Relaxed crystal structures

NbS (P4/nmm), relaxed in r2SCAN+rVV10:
{"group": "P4/nmm", "origin": 2, "cell": {"a": 3.39, "c": 5.482}, "sites": [["Nb", "2c", 0.25, 0.25, 0.1736], ["S", "2c", 0.25, 0.25, 0.6849]]}

IrS (P42/mmc), relaxed in r2SCAN+rVV10:
{"group": "P4_2/mmc", "cell": {"a": 3.201, "c": 6.561}, "sites": [["Ir", "2c", 0, 0.5, 0], ["S", "2e", 0, 0, 0.25]]}

TaS (P21/m), relaxed in r2SCAN+rVV10:
{"group": "P2_1/m", "cell": {"a": 3.25, "b": 3.262, "c": 5.852, "beta": 92.06}, "sites": [["Ta", "2e", 0.2316, 0.25, 0.1747], ["S", "2e", 0.253, 0.25, 0.6558]]}

TiS (P4/nmm), relaxed in r2SCAN+rVV10:
{"group": "P4/nmm", "origin": 2, "cell": {"a": 3.345, "c": 5.525}, "sites": [["Ti", "2c", 0.25, 0.25, 0.1652], ["S", "2c", 0.25, 0.25, 0.7148]]}
